Relaxed structures from a DFT study of GaEt3 adsorbed on bare monoclinic HfO2(-111)

They can include metastable forms and reference structures, such as a clean host or a free molecule. Learned potentials proposed many of the starting structures, and made any amorphous part.

A slab (C6GaH15Hf36O72), relaxed in r2SCAN+rVV10 with the first 36 atoms held:
130
Lattice="11.8704 0 0 -4.9449 11.0328 0 0 0 30" pbc="T T F"
O 7.925 3.174 5
O 2.319 6.852 5
O -3.286 10.529 5
O 10.59 0.415 5.448
O 4.985 4.093 5.448
O -0.62 7.771 5.448
O 4.385 0.5 5.553
O -1.22 4.177 5.553
O 5.045 7.855 5.553
O 8.164 0.628 5.949
Hf 9.442 2.306 5.904
O 2.559 4.306 5.949
Hf 3.837 5.984 5.904
O -3.046 7.983 5.949
Hf -1.768 9.662 5.904
O 1.771 1.988 6.135
O 8.036 5.665 6.135
O 2.431 9.343 6.135
Hf 3.791 2.556 6.16
Hf -1.815 6.234 6.16
Hf 4.451 9.911 6.16
Hf 6.25 0.095 6.445
Hf 0.579 0.316 6.425
Hf 0.645 3.773 6.445
Hf 6.844 3.994 6.425
Hf 6.91 7.45 6.445
Hf 1.239 7.671 6.425
O 5.826 2.099 6.943
O 0.221 5.776 6.943
O 6.486 9.454 6.943
O -0.571 2.208 7.154
O 5.695 5.886 7.154
O 0.089 9.564 7.154
O 8.513 3.061 7.492
O 2.908 6.738 7.492
O -2.697 10.416 7.492
O 3.739 2.896 8.13
O -1.868 6.569 8.13
O 4.398 10.253 8.127
O 6.636 0.183 8.497
O 1.033 3.862 8.5
O 7.299 7.536 8.496
O 0.226 0.268 8.739
O 6.492 3.941 8.734
O 0.885 7.616 8.732
Hf 5.487 2.023 9.031
Hf -0.117 5.703 9.033
Hf 6.146 9.381 9.035
O 4.215 0.431 9.195
O -1.393 4.109 9.194
O 4.873 7.784 9.183
Hf -0.295 2.25 9.296
Hf 5.981 5.922 9.271
Hf 0.376 9.595 9.274
Hf 8.541 3.539 9.501
Hf 2.934 7.218 9.502
Hf -2.671 10.883 9.489
O 9.642 1.671 9.586
O 4.042 5.35 9.577
O -1.566 9.027 9.569
Hf 8.373 0.071 9.74
Hf 2.772 3.769 9.735
Hf -2.839 7.437 9.741
O 1.769 1.838 10.037
O 8.029 5.514 10.045
O 2.42 9.19 10.035
O 7.224 1.924 10.278
O 1.615 5.596 10.286
O -3.985 9.276 10.275
O 4.517 2.882 10.642
O -1.084 6.569 10.641
O 5.154 10.214 10.635
O -0.256 2.746 11.305
O 6.012 6.426 11.273
O 0.402 10.073 11.281
O 8.847 3.573 11.637
O 3.217 7.243 11.618
O -2.37 10.933 11.615
O 2.435 3.679 11.824
O -3.181 7.379 11.821
O 3.074 11.025 11.825
Hf 1.457 1.75 12.242
Hf 7.616 1.997 12.32
Hf 7.671 5.476 12.332
Hf 2.005 5.673 12.344
Hf 2.08 9.132 12.345
Hf -3.605 9.367 12.341
O 0.202 0.133 12.476
Hf 4.475 3.226 12.61
O 6.492 3.794 12.606
Hf -1.135 6.919 12.607
O 0.885 7.459 12.635
Hf 5.125 10.583 12.612
O 5.709 1.478 12.85
Hf -1.229 3.496 12.926
O 0.093 5.136 12.88
Hf 5.078 7.159 12.87
O 6.369 8.842 12.858
Hf -0.513 10.824 12.876
O 9.494 1.568 13.163
O 3.894 5.28 13.198
O -1.717 8.957 13.209
O 3.274 1.681 13.306
O -2.339 5.399 13.275
O 3.93 9.026 13.318
O 0.406 2.547 13.756
O 6.597 6.282 13.768
O 1 9.95 13.774
H -3.454 10.909 14.732
H 9.249 3.523 14.814
H 2.375 3.923 14.968
H 5.76 11.024 14.95
H 7.631 9.452 15.397
Ga -0.146 2.272 15.597
C 9.992 3.415 15.625
C -4.073 10.525 15.557
C 11.449 0.291 15.71
H 1.269 5.074 15.713
H -1.125 5.465 15.712
C 1.976 4.265 15.928
H 9.433 2.733 16.282
C -1.717 4.772 16.315
H -3.447 10.618 16.448
H 2.81 4.702 16.486
H 9.193 5.256 16.513
H 10.965 0.017 16.654
C 1.302 3.107 16.664
H 2.047 2.337 16.893
H -1.195 4.66 17.266
H 0.915 3.445 17.63

A slab (C6GaH15Hf36O72), relaxed in r2SCAN+rVV10 with the first 36 atoms held:
130
Lattice="11.8704 0 0 -4.9449 11.0328 0 0 0 30" pbc="T T F"
O 7.925 3.174 5
O 2.319 6.852 5
O -3.286 10.529 5
O 10.59 0.415 5.448
O 4.985 4.093 5.448
O -0.62 7.771 5.448
O 4.385 0.5 5.553
O -1.22 4.177 5.553
O 5.045 7.855 5.553
O 8.164 0.628 5.949
Hf 9.442 2.306 5.904
O 2.559 4.306 5.949
Hf 3.837 5.984 5.904
O -3.046 7.983 5.949
Hf -1.768 9.662 5.904
O 1.771 1.988 6.135
O 8.036 5.665 6.135
O 2.431 9.343 6.135
Hf 3.791 2.556 6.16
Hf -1.815 6.234 6.16
Hf 4.451 9.911 6.16
Hf 6.25 0.095 6.445
Hf 0.579 0.316 6.425
Hf 0.645 3.773 6.445
Hf 6.844 3.994 6.425
Hf 6.91 7.45 6.445
Hf 1.239 7.671 6.425
O 5.826 2.099 6.943
O 0.221 5.776 6.943
O 6.486 9.454 6.943
O -0.571 2.208 7.154
O 5.695 5.886 7.154
O 0.089 9.564 7.154
O 8.513 3.061 7.492
O 2.908 6.738 7.492
O -2.697 10.416 7.492
O 3.738 2.899 8.127
O -1.867 6.573 8.13
O 4.398 10.249 8.13
O 6.639 0.181 8.496
O 1.031 3.861 8.497
O 7.299 7.539 8.499
O 0.225 0.262 8.732
O 6.491 3.945 8.738
O 0.887 7.619 8.733
Hf 5.487 2.026 9.036
Hf -0.119 5.701 9.032
Hf 6.148 9.381 9.033
O 4.213 0.429 9.183
O -1.391 4.108 9.195
O 4.872 7.787 9.188
Hf -0.283 2.241 9.274
Hf 5.971 5.926 9.29
Hf 0.377 9.6 9.271
Hf 8.539 3.526 9.491
Hf 2.935 7.219 9.499
Hf -2.671 10.896 9.502
O 9.646 1.672 9.572
O 4.039 5.35 9.588
O -1.563 9.028 9.576
Hf 8.371 0.083 9.743
Hf 2.768 3.75 9.74
Hf -2.833 7.447 9.736
O 1.761 1.836 10.036
O 8.034 5.515 10.038
O 2.424 9.194 10.044
O 7.227 1.921 10.277
O 1.619 5.603 10.279
O -3.99 9.275 10.285
O 4.49 2.857 10.632
O -1.088 6.561 10.643
O 5.179 10.244 10.642
O -0.254 2.722 11.281
O 6.016 6.436 11.295
O 0.406 10.101 11.274
O 8.842 3.579 11.618
O 3.241 7.256 11.632
O -2.387 10.921 11.618
O 8.03 0.024 11.825
O 2.417 3.674 11.828
O -3.171 7.357 11.824
Hf 7.724 5.43 12.244
Hf 1.421 1.778 12.346
Hf 7.608 2.014 12.346
Hf 2.009 5.68 12.321
Hf 2.066 9.156 12.336
Hf -3.6 9.352 12.343
O 6.462 3.815 12.448
O 0.226 0.104 12.633
Hf 4.466 3.231 12.608
Hf -1.131 6.906 12.612
O 0.887 7.474 12.609
Hf 5.133 10.594 12.608
O 5.706 1.489 12.847
O 0.103 5.158 12.85
Hf -1.171 3.469 12.876
Hf 5.041 7.167 12.903
O 6.359 8.811 12.87
Hf -0.528 10.84 12.869
O 9.504 1.597 13.201
O 3.894 5.261 13.159
O -1.714 8.957 13.201
O 3.271 1.673 13.318
O -2.333 5.362 13.308
O 3.928 9.072 13.288
O 0.343 2.597 13.775
O 6.651 6.214 13.756
O 0.992 9.965 13.768
H 7.836 3.539 14.622
H 5.167 3.553 14.919
H 3.904 7.469 14.933
H -3.429 7.834 14.991
H 7.091 2.027 15.229
C 7.238 3.097 15.434
Ga 6.142 5.854 15.614
C 5.933 3.856 15.658
H 3.067 5.16 15.662
C 4.384 6.9 15.749
H 7.224 8.72 15.906
C 8.057 8.015 16.001
H 7.883 3.157 16.313
C 3.303 5.986 16.339
H 4.611 7.71 16.453
H 5.492 3.537 16.608
H 2.374 6.52 16.558
C 7.613 6.699 16.641
H -3.019 8.52 16.56
H 8.466 6.016 16.712
H 3.641 5.532 17.275
H 7.28 6.877 17.669

A slab (C6GaH15Hf36O72), relaxed in r2SCAN+rVV10 with the first 36 atoms held:
130
Lattice="11.8704 0 0 -4.9449 11.0328 0 0 0 30" pbc="T T F"
O 7.925 3.174 5
O 2.319 6.852 5
O -3.286 10.529 5
O 10.59 0.415 5.448
O 4.985 4.093 5.448
O -0.62 7.771 5.448
O 4.385 0.5 5.553
O -1.22 4.177 5.553
O 5.045 7.855 5.553
O 8.164 0.628 5.949
Hf 9.442 2.306 5.904
O 2.559 4.306 5.949
Hf 3.837 5.984 5.904
O -3.046 7.983 5.949
Hf -1.768 9.662 5.904
O 1.771 1.988 6.135
O 8.036 5.665 6.135
O 2.431 9.343 6.135
Hf 3.791 2.556 6.16
Hf -1.815 6.234 6.16
Hf 4.451 9.911 6.16
Hf 6.25 0.095 6.445
Hf 0.579 0.316 6.425
Hf 0.645 3.773 6.445
Hf 6.844 3.994 6.425
Hf 6.91 7.45 6.445
Hf 1.239 7.671 6.425
O 5.826 2.099 6.943
O 0.221 5.776 6.943
O 6.486 9.454 6.943
O -0.571 2.208 7.154
O 5.695 5.886 7.154
O 0.089 9.564 7.154
O 8.513 3.061 7.492
O 2.908 6.738 7.492
O -2.697 10.416 7.492
O 3.738 2.895 8.131
O -1.867 6.573 8.131
O 4.398 10.254 8.126
O 6.636 0.183 8.497
O 1.034 3.861 8.499
O 7.299 7.536 8.496
O 0.226 0.266 8.738
O 6.492 3.942 8.733
O 0.885 7.617 8.733
Hf 5.486 2.024 9.032
Hf -0.118 5.703 9.033
Hf 6.147 9.38 9.036
O 4.214 0.431 9.195
O -1.394 4.109 9.186
O 4.873 7.783 9.182
Hf -0.294 2.248 9.287
Hf 5.982 5.922 9.272
Hf 0.377 9.596 9.274
Hf 8.54 3.542 9.499
Hf 2.935 7.218 9.501
Hf -2.671 10.88 9.492
O 9.645 1.672 9.589
O 4.042 5.35 9.576
O -1.564 9.026 9.573
Hf 8.373 0.072 9.74
Hf 2.773 3.769 9.736
Hf -2.839 7.437 9.744
O 1.769 1.836 10.038
O 8.029 5.517 10.044
O 2.422 9.192 10.036
O 7.224 1.925 10.279
O 1.615 5.596 10.285
O -3.983 9.274 10.278
O 4.517 2.883 10.643
O -1.087 6.564 10.643
O 5.148 10.211 10.631
O -0.246 2.766 11.29
O 6.011 6.422 11.274
O 0.408 10.08 11.281
O 8.845 3.578 11.629
O 3.219 7.244 11.617
O -2.367 10.933 11.62
O 2.434 3.679 11.825
O -3.181 7.377 11.828
O 3.079 11.031 11.829
Hf 1.459 1.752 12.244
Hf 7.614 2.004 12.322
Hf 7.671 5.478 12.338
Hf 2.006 5.675 12.342
Hf 2.082 9.133 12.345
Hf -3.602 9.369 12.349
O 0.195 0.138 12.437
Hf 4.473 3.228 12.613
O 6.492 3.797 12.61
Hf -1.132 6.914 12.61
O 0.886 7.46 12.63
Hf 5.126 10.586 12.607
O 6.364 8.845 12.84
O 5.708 1.481 12.851
Hf -1.222 3.488 12.895
O 0.097 5.133 12.875
Hf 5.077 7.163 12.868
Hf -0.51 10.823 12.876
O 9.5 1.59 13.161
O 3.892 5.279 13.2
O -1.701 8.949 13.198
O 3.271 1.684 13.309
O -2.337 5.388 13.291
O 3.931 9.029 13.318
O 0.375 2.527 13.754
O 6.597 6.29 13.769
O 1.004 9.951 13.774
H -3.371 10.844 14.588
H 5.827 10.869 14.91
H 9.614 3.807 14.999
H 2.138 4.151 14.963
H -4.128 9.326 15.172
C -3.97 10.391 15.395
C 11.551 0.129 15.639
H 8.668 1.494 15.619
Ga -0.097 2.129 15.621
C 10.038 3.184 15.809
C 1.84 4.268 16.012
H 1.009 4.982 16.029
C 8.908 2.289 16.331
H -3.317 10.429 16.269
H 7.989 2.846 16.538
H 2.682 4.734 16.534
H 2.291 2.23 16.568
C 1.438 2.916 16.6
H -1.6 3.957 16.553
H 6.174 10.838 16.591
H 9.199 1.795 17.261
H 1.179 3.03 17.658

A slab (C6GaH15Hf36O72), relaxed in r2SCAN+rVV10 with the first 36 atoms held:
130
Lattice="11.8704 0 0 -4.9449 11.0328 0 0 0 30" pbc="T T F"
O 7.925 3.174 5
O 2.319 6.852 5
O -3.286 10.529 5
O 10.59 0.415 5.448
O 4.985 4.093 5.448
O -0.62 7.771 5.448
O 4.385 0.5 5.553
O -1.22 4.177 5.553
O 5.045 7.855 5.553
O 8.164 0.628 5.949
Hf 9.442 2.306 5.904
O 2.559 4.306 5.949
Hf 3.837 5.984 5.904
O -3.046 7.983 5.949
Hf -1.768 9.662 5.904
O 1.771 1.988 6.135
O 8.036 5.665 6.135
O 2.431 9.343 6.135
Hf 3.791 2.556 6.16
Hf -1.815 6.234 6.16
Hf 4.451 9.911 6.16
Hf 6.25 0.095 6.445
Hf 0.579 0.316 6.425
Hf 0.645 3.773 6.445
Hf 6.844 3.994 6.425
Hf 6.91 7.45 6.445
Hf 1.239 7.671 6.425
O 5.826 2.099 6.943
O 0.221 5.776 6.943
O 6.486 9.454 6.943
O -0.571 2.208 7.154
O 5.695 5.886 7.154
O 0.089 9.564 7.154
O 8.513 3.061 7.492
O 2.908 6.738 7.492
O -2.697 10.416 7.492
O 3.739 2.895 8.129
O -1.867 6.579 8.127
O 4.4 10.254 8.129
O 6.638 0.184 8.499
O 1.034 3.859 8.495
O 7.299 7.539 8.498
O 0.227 0.263 8.736
O 6.491 3.941 8.732
O 0.886 7.624 8.738
Hf 5.489 2.025 9.032
Hf -0.119 5.704 9.033
Hf 6.149 9.378 9.033
O 4.21 0.433 9.19
O -1.394 4.107 9.174
O 4.875 7.785 9.185
Hf -0.284 2.245 9.27
Hf 5.982 5.92 9.274
Hf 0.365 9.607 9.295
Hf 8.54 3.542 9.502
Hf 2.935 7.207 9.488
Hf -2.671 10.893 9.502
O 9.65 1.672 9.585
O 4.042 5.35 9.574
O -1.567 9.028 9.59
Hf 8.377 0.091 9.733
Hf 2.767 3.761 9.737
Hf -2.838 7.429 9.744
O 1.765 1.838 10.041
O 8.027 5.514 10.039
O 2.428 9.194 10.035
O 7.221 1.921 10.284
O 1.622 5.6 10.272
O -3.986 9.279 10.287
O 4.52 2.889 10.639
O -1.112 6.534 10.633
O 5.163 10.22 10.639
O -0.245 2.775 11.266
O 6.014 6.414 11.281
O 0.414 10.119 11.3
O 8.826 3.566 11.618
O 3.242 7.258 11.611
O -2.359 10.936 11.641
O 8.039 0.004 11.824
O 2.43 3.703 11.818
O -3.192 7.354 11.832
Hf 2.122 9.106 12.242
Hf 1.408 1.804 12.321
Hf 7.61 1.999 12.34
Hf 7.689 5.459 12.345
Hf 2.006 5.69 12.335
Hf -3.588 9.36 12.333
O 0.207 0.132 12.526
O 0.871 7.486 12.47
Hf 4.473 3.242 12.603
O 6.49 3.786 12.626
Hf -1.131 6.907 12.607
Hf 5.133 10.588 12.604
O 5.7 1.461 12.876
Hf -1.184 3.486 12.867
O 0.113 5.164 12.867
Hf 5.097 7.154 12.878
O 6.379 8.849 12.882
Hf -0.566 10.85 12.919
O -1.673 8.92 13.123
O 9.495 1.602 13.201
O 3.892 5.285 13.207
O 3.266 1.726 13.281
O -2.331 5.351 13.316
O 3.934 9.036 13.305
O 0.328 2.591 13.763
O 6.608 6.274 13.775
O 1.053 9.884 13.754
H -3.062 10.769 14.505
H 2.064 7.142 14.765
H 7.742 0.467 14.997
H -0.59 7.266 14.956
H 3.894 0.843 15.38
H 1.278 5.717 15.491
C -2.67 10.444 15.482
C 1.442 6.795 15.604
H -2.832 9.366 15.564
Ga 0.455 9.565 15.573
C 0.144 7.596 15.712
C -1.197 10.828 15.668
H 6.55 1.402 15.896
C 7.353 0.664 16.002
H -3.324 10.947 16.2
H 2.06 6.938 16.493
H 8.159 1.138 16.572
C 1.904 10.401 16.639
H -0.352 7.351 16.657
H 2.734 9.693 16.737
H -1.026 10.884 16.753
H 1.548 10.595 17.656

The free adsorbate (C6GaH15), relaxed in r2SCAN+rVV10:
22
C6GaH15
Ga -0.409 -0.252 0.122
C 0.945 -2.849 -0.32
C -0.376 -2.111 -0.537
H 0.923 -3.867 -0.719
H 1.778 -2.332 -0.803
H 1.194 -2.923 0.741
H -1.204 -2.653 -0.066
H -0.631 -2.083 -1.603
C 2.004 1.208 -0.418
C 1.257 0.583 0.771
H 1.404 1.976 -0.915
H 2.938 1.685 -0.11
H 2.261 0.462 -1.174
H 1.894 -0.161 1.258
H 1.036 1.352 1.515
C -1.963 2.224 0.597
C -2.057 0.823 -0.007
H -1.737 2.185 1.665
H -1.169 2.81 0.129
H -2.893 2.788 0.484
H -2.327 0.879 -1.068
H -2.87 0.254 0.457
